Relaxed structures: P6/mmm AlB2(0001) on I-42m Zr3GeO8(101)

8 cells of AlB2(0001) on 2 of Zr3GeO8(101), with [1-100] along [010]; the film is strained by −3.0% and −3.2% in the plane and +0.5% along its normal. The learned potential PET-MAD placed the film on the substrate, for up to three pairs of terminations. DFT then relaxed up to 6 Å on each side of the interface, with the rest of the substrate held and the rest of the film rigid, and the same atoms of each slab alone.

The interface (32 Al, 64 B, 8 Ge, 64 O and 24 Zr atoms), relaxed in r2SCAN+rVV10:
192
Lattice="5.0088 0 0 0 11.5923 0 0 0 44.8" pbc="T T F"
O 1.464 1.524 6.85
O 3.969 7.32 6.85
O 0.948 4.842 7.183
O 3.452 10.638 7.183
Zr 0.29 3.009 7.514
Zr 2.795 8.805 7.514
Zr 2.461 0.457 8.217
O 3.689 4.409 8.186
Zr 4.965 6.253 8.217
O 1.185 10.205 8.186
O 4.074 1.756 8.68
O 1.57 7.552 8.68
O 1.435 2.845 9.141
O 3.939 8.641 9.141
Ge 2.606 4.138 9.54
Ge 0.102 9.935 9.54
O 1.526 0.383 10.107
O 1.478 5.363 10.097
O 4.031 6.179 10.107
O 3.982 11.159 10.097
Zr 4.998 1.646 10.619
Zr 2.494 7.442 10.619
O 3.621 3.606 10.871
O 1.116 9.402 10.871
O 0.963 3.163 11.648
O 3.467 8.959 11.648
Zr 0.015 5.104 11.775
Zr 2.519 10.9 11.775
O 3.488 1.228 11.926
O 0.983 7.024 11.926
O 1.069 0.769 12.651
O 3.573 6.565 12.651
Zr 2.504 2.743 12.891
Zr 0 8.539 12.891
O 4.023 4.027 13.368
O 1.519 9.823 13.368
O 1.435 4.875 13.461
O 3.94 10.671 13.461
Ge 0 0.386 14.02
Ge 2.504 6.182 14.02
O 3.94 1.693 14.579
O 1.435 7.489 14.579
O 1.519 2.541 14.672
O 4.023 8.337 14.672
Zr 0 3.825 15.149
Zr 2.504 9.621 15.149
O 1.069 0.003 15.389
O 3.573 5.799 15.389
O 0.986 5.339 16.108
O 3.49 11.135 16.108
Zr 2.504 1.468 16.279
Zr 0 7.264 16.279
O 3.49 3.392 16.45
O 0.986 9.188 16.45
O 1.069 2.933 17.169
O 3.573 8.729 17.169
Zr 2.504 4.907 17.408
Zr 0 10.703 17.408
O 1.519 0.395 17.886
O 4.023 6.191 17.886
O 3.94 1.243 17.978
O 1.435 7.039 17.978
Ge 0 2.55 18.537
Ge 2.504 8.346 18.537
O 3.925 3.832 19.101
O 1.445 9.658 19.088
O 1.504 4.706 19.18
O 4.029 10.524 19.205
Zr 2.509 0.224 19.67
Zr 0.008 6.019 19.666
O 1.096 2.144 19.872
O 3.595 7.957 19.872
O 1.015 7.56 20.61
O 3.476 1.72 20.747
Zr 2.475 3.645 20.792
Zr 0.004 9.453 20.808
O 3.479 5.545 20.929
O 1.012 11.338 20.965
O 1.03 5.161 21.633
O 3.629 10.88 21.755
Zr 2.519 7.063 21.859
Zr 0.017 1.19 22.014
O 4.025 8.297 22.311
O 1.298 2.731 22.364
O 3.776 3.522 22.678
O 1.334 9.299 22.677
Ge 0.112 4.637 23.064
Ge 2.555 10.516 23.131
O 1.695 0.424 23.479
O 4.061 6.004 23.63
O 1.669 6.909 23.716
O 4.217 1.24 23.9
Zr 2.443 2.357 24.092
Zr 4.995 8.063 24.134
O 1.385 4.372 24.31
O 3.642 9.84 24.367
Al 2.565 5.725 24.801
Al 4.42 1.072 25.728
Al 3.851 9.984 26.209
Al 3.847 3.79 26.682
Al 1.322 8.278 26.747
Al 1.508 2.351 26.817
Al 3.913 6.891 26.776
Al 1.41 11.149 26.757
B 0.594 3.878 28.294
B 2.268 3.882 28.333
B 3.096 5.332 28.349
B 4.771 5.326 28.303
B 0.594 6.779 28.339
B 0.595 0.971 28.406
B 2.276 0.97 28.411
B 3.112 2.42 28.422
B 4.769 2.418 28.37
B 2.265 6.779 28.367
B 3.105 8.235 28.399
B 4.772 8.233 28.448
B 0.599 9.676 28.406
B 2.275 9.677 28.373
B 3.114 11.122 28.362
B 4.766 11.119 28.378
Al 3.946 0.969 29.928
Al 3.953 3.892 29.934
Al 1.437 5.325 29.882
Al 3.948 9.691 29.937
Al 1.446 2.443 29.956
Al 3.944 6.761 29.954
Al 1.447 8.207 29.965
Al 1.45 11.122 29.96
B 0.626 0.984 31.581
B 2.297 0.984 31.579
B 3.13 2.433 31.581
B 4.801 2.433 31.579
B 0.626 3.882 31.581
B 2.297 3.882 31.579
B 3.13 5.331 31.581
B 4.801 5.331 31.579
B 0.626 6.78 31.581
B 2.297 6.78 31.579
B 3.13 8.229 31.581
B 4.801 8.229 31.579
B 0.626 9.678 31.581
B 2.297 9.678 31.579
B 3.13 11.127 31.581
B 4.801 11.127 31.579
Al 3.967 0.983 33.221
Al 1.463 2.432 33.221
Al 3.967 3.881 33.221
Al 1.463 5.33 33.221
Al 3.967 6.779 33.221
Al 1.463 8.228 33.221
Al 3.967 9.677 33.221
Al 1.463 11.126 33.221
B 0.633 0.983 34.823
B 2.304 0.983 34.822
B 3.137 2.432 34.823
B 4.809 2.432 34.822
B 0.633 3.881 34.823
B 2.304 3.881 34.822
B 3.137 5.33 34.823
B 4.809 5.33 34.822
B 0.633 6.779 34.823
B 2.304 6.779 34.822
B 3.137 8.228 34.823
B 4.809 8.228 34.822
B 0.633 9.677 34.823
B 2.304 9.677 34.822
B 3.137 11.126 34.823
B 4.809 11.126 34.822
Al 3.975 0.984 36.555
Al 1.471 2.433 36.555
Al 3.975 3.882 36.555
Al 1.471 5.331 36.555
Al 3.975 6.78 36.555
Al 1.471 8.229 36.555
Al 3.975 9.678 36.555
Al 1.471 11.127 36.555
B 0.64 0.985 38.073
B 2.31 0.985 38.074
B 3.144 2.434 38.073
B 4.814 2.434 38.074
B 0.64 3.883 38.073
B 2.31 3.883 38.074
B 3.144 5.332 38.073
B 4.814 5.332 38.074
B 0.64 6.781 38.073
B 2.31 6.781 38.074
B 3.144 8.23 38.073
B 4.814 8.23 38.074
B 0.64 9.679 38.073
B 2.31 9.679 38.074
B 3.144 11.128 38.073
B 4.814 11.128 38.074

The strained slab of P6/mmm AlB2(0001) alone (32 Al and 64 B atoms), relaxed in r2SCAN+rVV10:
96
Lattice="5.0088 0 0 0 11.5923 0 0 0 25.6" pbc="T T F"
Al 4.124 1.054 7.093
Al 1.619 2.503 7.093
Al 4.124 3.952 7.093
Al 1.619 5.401 7.093
Al 4.124 6.85 7.093
Al 1.619 8.299 7.093
Al 4.124 9.748 7.093
Al 1.619 11.197 7.093
B 0.783 1.052 8.843
B 2.456 1.052 8.843
B 3.287 2.501 8.843
B 4.96 2.501 8.843
B 0.783 3.95 8.843
B 2.456 3.95 8.843
B 3.287 5.4 8.843
B 4.96 5.399 8.843
B 0.783 6.848 8.843
B 2.455 6.848 8.843
B 3.287 8.297 8.843
B 4.96 8.297 8.843
B 0.783 9.747 8.843
B 2.456 9.746 8.843
B 3.287 11.195 8.843
B 4.96 11.195 8.843
Al 4.123 1.052 10.442
Al 1.619 2.501 10.442
Al 4.123 3.95 10.442
Al 1.619 5.399 10.442
Al 4.123 6.848 10.442
Al 1.619 8.297 10.442
Al 4.123 9.746 10.442
Al 1.619 11.195 10.442
B 0.783 1.051 12.07
B 2.454 1.051 12.069
B 3.287 2.5 12.07
B 4.958 2.5 12.069
B 0.783 3.949 12.07
B 2.454 3.949 12.069
B 3.287 5.398 12.07
B 4.958 5.398 12.069
B 0.783 6.847 12.07
B 2.454 6.847 12.069
B 3.287 8.296 12.07
B 4.958 8.296 12.069
B 0.783 9.745 12.07
B 2.454 9.745 12.069
B 3.287 11.194 12.07
B 4.958 11.194 12.069
Al 4.124 1.05 13.711
Al 1.62 2.499 13.711
Al 4.124 3.948 13.711
Al 1.62 5.397 13.711
Al 4.124 6.846 13.711
Al 1.62 8.295 13.711
Al 4.124 9.745 13.711
Al 1.62 11.194 13.711
B 2.462 1.05 15.312
B 0.79 1.05 15.313
B 3.294 2.499 15.313
B 4.966 2.499 15.312
B 0.79 3.949 15.313
B 2.462 3.948 15.312
B 3.294 5.398 15.313
B 4.966 5.397 15.312
B 0.79 6.847 15.313
B 2.462 6.846 15.312
B 3.294 8.296 15.313
B 4.966 8.295 15.312
B 0.79 9.745 15.313
B 2.462 9.744 15.312
B 3.294 11.194 15.313
B 4.966 11.193 15.312
Al 4.133 1.051 17.045
Al 1.628 2.5 17.045
Al 4.133 3.95 17.045
Al 1.628 5.399 17.045
Al 4.133 6.848 17.045
Al 1.628 8.297 17.045
Al 4.133 9.746 17.045
Al 1.628 11.195 17.045
B 0.797 1.052 18.563
B 2.467 1.052 18.564
B 3.301 2.501 18.563
B 4.971 2.501 18.564
B 0.797 3.95 18.563
B 2.467 3.95 18.564
B 3.301 5.399 18.563
B 4.971 5.399 18.564
B 0.797 6.848 18.563
B 2.467 6.848 18.564
B 3.301 8.297 18.563
B 4.971 8.297 18.564
B 0.797 9.746 18.563
B 2.467 9.746 18.564
B 3.301 11.195 18.563
B 4.971 11.195 18.564

The interface (32 Al, 64 B, 8 Ge, 64 O and 24 Zr atoms), relaxed in r2SCAN+rVV10:
192
Lattice="5.0088 0 0 0 11.5923 0 0 0 44.8" pbc="T T F"
O 1.061 2.664 6.844
O 3.565 8.46 6.844
Ge 2.06 3.693 7.782
Ge 4.564 9.489 7.782
O 1.59 0.328 8.05
O 1.581 5.371 7.967
O 4.095 6.124 8.05
O 4.086 11.168 7.967
Zr 0.092 1.469 8.384
O 3.669 3.428 8.404
Zr 2.596 7.265 8.384
O 1.165 9.224 8.404
O 1.115 3.191 9.353
O 3.619 8.987 9.353
Zr 4.99 5.171 9.513
Zr 2.485 10.967 9.513
O 3.522 1.213 9.81
O 1.017 7.009 9.81
O 1.047 0.801 10.486
O 3.552 6.597 10.486
Zr 2.562 2.693 10.783
Zr 0.058 8.489 10.783
O 4.063 4.005 11.128
O 1.558 9.801 11.128
O 1.45 4.852 11.327
O 3.954 10.649 11.327
Ge 4.995 0.372 11.846
Ge 2.491 6.168 11.846
O 3.94 1.693 12.411
O 1.435 7.489 12.411
O 1.519 2.541 12.504
O 4.023 8.337 12.504
Zr 0 3.825 12.981
Zr 2.504 9.621 12.981
O 1.069 0.003 13.221
O 3.573 5.799 13.221
O 0.986 5.339 13.94
O 3.49 11.135 13.94
Zr 2.504 1.468 14.11
Zr 0 7.264 14.11
O 3.49 3.392 14.281
O 0.986 9.188 14.281
O 1.069 2.933 15
O 3.573 8.729 15
Zr 2.504 4.907 15.24
Zr 0 10.703 15.24
O 1.519 0.395 15.717
O 4.023 6.191 15.717
O 3.94 1.243 15.81
O 1.435 7.039 15.81
Ge 0 2.55 16.369
Ge 2.504 8.346 16.369
O 3.94 3.857 16.928
O 1.435 9.653 16.928
O 1.519 4.705 17.021
O 4.023 10.501 17.021
Zr 2.504 0.193 17.498
Zr 0 5.989 17.498
O 1.069 2.167 17.738
O 3.573 7.963 17.738
O 3.49 1.707 18.457
O 0.986 7.503 18.457
Zr 2.504 3.632 18.628
Zr 0 9.428 18.628
O 3.49 5.556 18.798
O 0.986 11.353 18.798
O 1.023 5.044 19.465
O 3.574 10.936 19.526
Zr 5.003 1.256 19.769
Zr 2.538 7.094 19.75
O 1.511 2.55 20.217
O 4.041 8.356 20.232
O 3.89 3.403 20.353
O 1.425 9.252 20.41
Ge 4.955 4.748 20.83
Ge 2.504 10.567 20.902
O 3.802 5.973 21.361
O 1.36 6.821 21.403
O 1.47 0.3 21.463
O 4.074 1.173 21.642
Zr 2.505 2.429 21.967
Zr 0.011 8.304 22.109
O 0.974 4.226 22.194
O 3.679 10.151 22.16
Zr 2.348 5.879 22.99
O 3.372 3.982 23.114
O 0.996 9.845 23.172
O 3.466 7.66 23.295
Zr 4.862 11.584 23.257
O 1.293 1.831 23.604
O 0.972 7.34 23.789
Zr 0.002 3.453 24.248
O 3.848 1.603 24.253
Zr 2.368 8.98 24.468
O 1.261 5.035 24.669
O 3.792 10.573 24.746
Al 2.31 1.45 25.104
Al 0.663 6.57 25.398
Al 3.918 10.081 26.555
Al 3.606 7.237 26.795
Al 3.79 4.219 26.883
Al 1.326 11.384 26.858
Al 1.173 2.803 26.979
Al 1.26 8.596 26.988
B 4.592 11.449 28.304
B 0.409 1.306 28.443
B 2.908 5.675 28.427
B 2.927 11.447 28.373
B 2.092 1.309 28.473
B 2.916 2.762 28.487
B 4.576 2.759 28.529
B 0.404 4.232 28.508
B 2.076 4.225 28.456
B 4.584 5.673 28.481
B 0.402 7.113 28.489
B 2.072 7.114 28.502
B 4.574 8.567 28.527
B 2.909 8.564 28.584
B 0.413 10 28.554
B 2.079 10.001 28.567
Al 3.749 1.284 29.994
Al 1.241 5.675 30.023
Al 1.242 2.752 30.076
Al 3.741 4.221 30.066
Al 3.744 7.104 30.069
Al 1.238 8.552 30.115
Al 3.748 10.027 30.055
Al 1.247 11.464 30.059
B 0.401 1.316 31.696
B 2.072 1.316 31.694
B 2.905 2.765 31.696
B 4.576 2.765 31.694
B 0.401 4.214 31.696
B 2.072 4.214 31.694
B 2.905 5.663 31.696
B 4.576 5.663 31.694
B 0.401 7.112 31.696
B 2.072 7.112 31.694
B 2.905 8.561 31.696
B 4.576 8.561 31.694
B 0.401 10.01 31.696
B 2.072 10.01 31.694
B 2.905 11.459 31.696
B 4.576 11.459 31.694
Al 3.742 1.315 33.336
Al 1.238 2.764 33.336
Al 3.742 4.213 33.336
Al 1.238 5.662 33.336
Al 3.742 7.111 33.336
Al 1.238 8.56 33.336
Al 3.742 10.009 33.336
Al 1.238 11.458 33.336
B 0.407 1.315 34.938
B 2.079 1.314 34.937
B 2.912 2.764 34.938
B 4.583 2.764 34.937
B 0.407 4.213 34.938
B 2.079 4.213 34.937
B 2.912 5.662 34.938
B 4.583 5.662 34.937
B 0.407 7.111 34.938
B 2.079 7.111 34.937
B 2.912 8.56 34.938
B 4.583 8.56 34.937
B 0.407 10.009 34.938
B 2.079 10.009 34.937
B 2.912 11.458 34.938
B 4.583 11.458 34.937
Al 3.75 1.316 36.67
Al 1.246 2.765 36.67
Al 3.75 4.214 36.67
Al 1.246 5.663 36.67
Al 3.75 7.112 36.67
Al 1.246 8.561 36.67
Al 3.75 10.01 36.67
Al 1.246 11.459 36.67
B 0.414 1.317 38.188
B 2.084 1.317 38.189
B 2.919 2.766 38.188
B 4.589 2.766 38.189
B 0.414 4.215 38.188
B 2.084 4.215 38.189
B 2.919 5.664 38.188
B 4.589 5.664 38.189
B 0.414 7.113 38.188
B 2.084 7.113 38.189
B 2.919 8.562 38.188
B 4.589 8.562 38.189
B 0.414 10.011 38.188
B 2.084 10.011 38.189
B 2.919 11.46 38.188
B 4.589 11.46 38.189

The interface (32 Al, 64 B, 8 Ge, 64 O and 24 Zr atoms), relaxed in r2SCAN+rVV10:
192
Lattice="5.0088 0 0 0 11.5923 0 0 0 44.8" pbc="T T F"
O 3.509 4.927 7.04
O 1.005 10.723 7.04
Zr 2.336 0.657 7.628
O 4.05 1.69 7.598
Zr 4.84 6.453 7.628
O 1.545 7.486 7.598
O 1.604 2.637 7.811
O 4.109 8.433 7.811
Ge 2.518 4.108 8.244
Ge 0.013 9.904 8.244
O 1.154 5.179 8.758
O 3.659 10.975 8.758
O 1.376 0.505 9.315
O 3.88 6.301 9.315
Zr 4.896 1.923 9.378
Zr 2.392 7.719 9.378
O 3.584 3.72 9.649
O 1.079 9.516 9.649
O 0.989 3.226 10.538
O 3.494 9.022 10.538
O 3.561 1.243 10.782
Zr 4.998 5.121 10.76
O 1.056 7.04 10.782
Zr 2.494 10.917 10.76
O 1.225 0.784 11.769
Zr 2.47 2.7 11.847
O 3.729 6.58 11.769
Zr 4.975 8.496 11.847
O 4.023 4.027 12.324
O 1.519 9.823 12.324
O 1.435 4.875 12.416
O 3.94 10.671 12.416
Ge 0 0.386 12.975
Ge 2.504 6.182 12.975
O 3.94 1.693 13.535
O 1.435 7.489 13.535
O 1.519 2.541 13.627
O 4.023 8.337 13.627
Zr 0 3.825 14.105
Zr 2.504 9.621 14.105
O 1.069 0.003 14.344
O 3.573 5.799 14.344
O 0.986 5.339 15.063
O 3.49 11.135 15.063
Zr 2.504 1.468 15.234
Zr 0 7.264 15.234
O 3.49 3.392 15.405
O 0.986 9.188 15.405
O 1.069 2.933 16.124
O 3.573 8.729 16.124
Zr 2.504 4.907 16.363
Zr 0 10.703 16.363
O 1.519 0.395 16.841
O 4.023 6.191 16.841
O 3.94 1.243 16.933
O 1.435 7.039 16.933
Ge 0 2.55 17.493
Ge 2.504 8.346 17.493
O 3.94 3.857 18.052
O 1.519 4.705 18.144
O 1.435 9.653 18.052
O 4.023 10.501 18.144
Zr 2.504 0.193 18.622
Zr 0 5.989 18.622
O 1.069 2.167 18.861
O 3.573 7.963 18.861
O 3.476 1.703 19.583
O 1.002 7.49 19.598
Zr 2.509 3.642 19.746
Zr 5.005 9.399 19.742
O 0.974 11.33 19.883
O 3.521 5.585 19.981
O 3.586 10.852 20.631
O 1.11 5.162 20.692
Zr 0.009 1.257 20.846
Zr 2.491 7.092 20.974
O 1.477 2.596 21.294
O 3.92 3.428 21.412
O 4.048 8.329 21.415
O 1.445 9.177 21.454
Ge 4.957 4.749 21.95
Ge 2.514 10.491 21.984
O 1.46 0.256 22.409
O 4.008 1.049 22.62
O 3.969 6.039 22.672
O 1.604 6.973 22.883
Zr 2.421 2.242 23.058
Zr 0.076 8.233 23.235
O 1.026 4.29 23.318
O 3.526 10.035 23.404
O 3.507 3.581 24.094
O 1.044 9.813 24.055
Zr 0.029 0.052 24.217
Zr 2.541 5.524 24.302
O 0.839 2.007 24.372
Al 0.118 3.601 24.802
Al 2.504 10.142 25.051
O 4.861 7.731 25.272
Al 1.323 7.112 26.39
Al 3.779 8.445 26.56
Al 1.469 0.835 26.67
Al 1.569 4.111 26.795
Al 3.952 5.337 26.767
Al 4.073 11.275 26.803
B 0.661 2.497 28.242
B 2.33 2.495 28.23
B 0.636 8.3 28.215
B 2.305 8.298 28.243
B 3.162 1.053 28.276
B 4.836 1.06 28.34
B 3.167 3.941 28.328
B 4.839 3.947 28.296
B 0.661 5.411 28.334
B 3.154 6.844 28.291
B 4.824 6.85 28.256
B 3.142 9.738 28.335
B 4.822 9.738 28.276
B 2.321 11.184 28.337
B 2.327 5.411 28.415
B 0.656 11.184 28.39
Al 3.998 2.501 29.838
Al 1.482 9.722 29.841
Al 1.487 1.06 29.88
Al 1.493 3.93 29.904
Al 3.996 5.394 29.911
Al 1.485 6.87 29.868
Al 3.99 8.291 29.855
Al 3.993 11.201 29.902
B 3.155 1.053 31.511
B 4.826 1.053 31.51
B 0.651 2.502 31.511
B 2.322 2.502 31.51
B 3.155 3.951 31.511
B 4.826 3.951 31.51
B 0.651 5.4 31.511
B 2.322 5.4 31.51
B 3.155 6.849 31.511
B 4.826 6.849 31.51
B 0.651 8.298 31.511
B 2.322 8.298 31.51
B 3.155 9.747 31.511
B 4.826 9.747 31.51
B 0.651 11.196 31.511
B 2.322 11.196 31.51
Al 1.488 1.052 33.151
Al 3.992 2.501 33.151
Al 1.488 3.95 33.151
Al 3.992 5.399 33.151
Al 1.488 6.848 33.151
Al 3.992 8.297 33.151
Al 1.488 9.746 33.151
Al 3.992 11.195 33.151
B 3.162 1.052 34.753
B 4.834 1.052 34.753
B 0.657 2.501 34.753
B 2.329 2.501 34.753
B 4.834 3.95 34.753
B 3.162 3.95 34.753
B 0.657 5.399 34.753
B 2.329 5.399 34.753
B 3.162 6.848 34.753
B 4.834 6.848 34.753
B 0.657 8.297 34.753
B 2.329 8.297 34.753
B 3.162 9.746 34.753
B 4.834 9.746 34.753
B 0.657 11.196 34.753
B 2.329 11.195 34.753
Al 1.496 1.053 36.486
Al 4 2.502 36.486
Al 1.496 3.951 36.486
Al 4 5.4 36.486
Al 1.496 6.849 36.486
Al 4 8.298 36.486
Al 1.496 9.747 36.486
Al 4 11.196 36.486
B 3.169 1.054 38.004
B 4.839 1.054 38.005
B 0.665 2.503 38.004
B 2.335 2.503 38.005
B 3.169 3.952 38.004
B 4.839 3.952 38.005
B 0.665 5.401 38.004
B 2.335 5.401 38.005
B 3.169 6.85 38.004
B 4.839 6.85 38.005
B 0.665 8.299 38.004
B 2.335 8.299 38.005
B 3.169 9.748 38.004
B 4.839 9.748 38.005
B 0.665 11.197 38.004
B 2.335 11.197 38.005
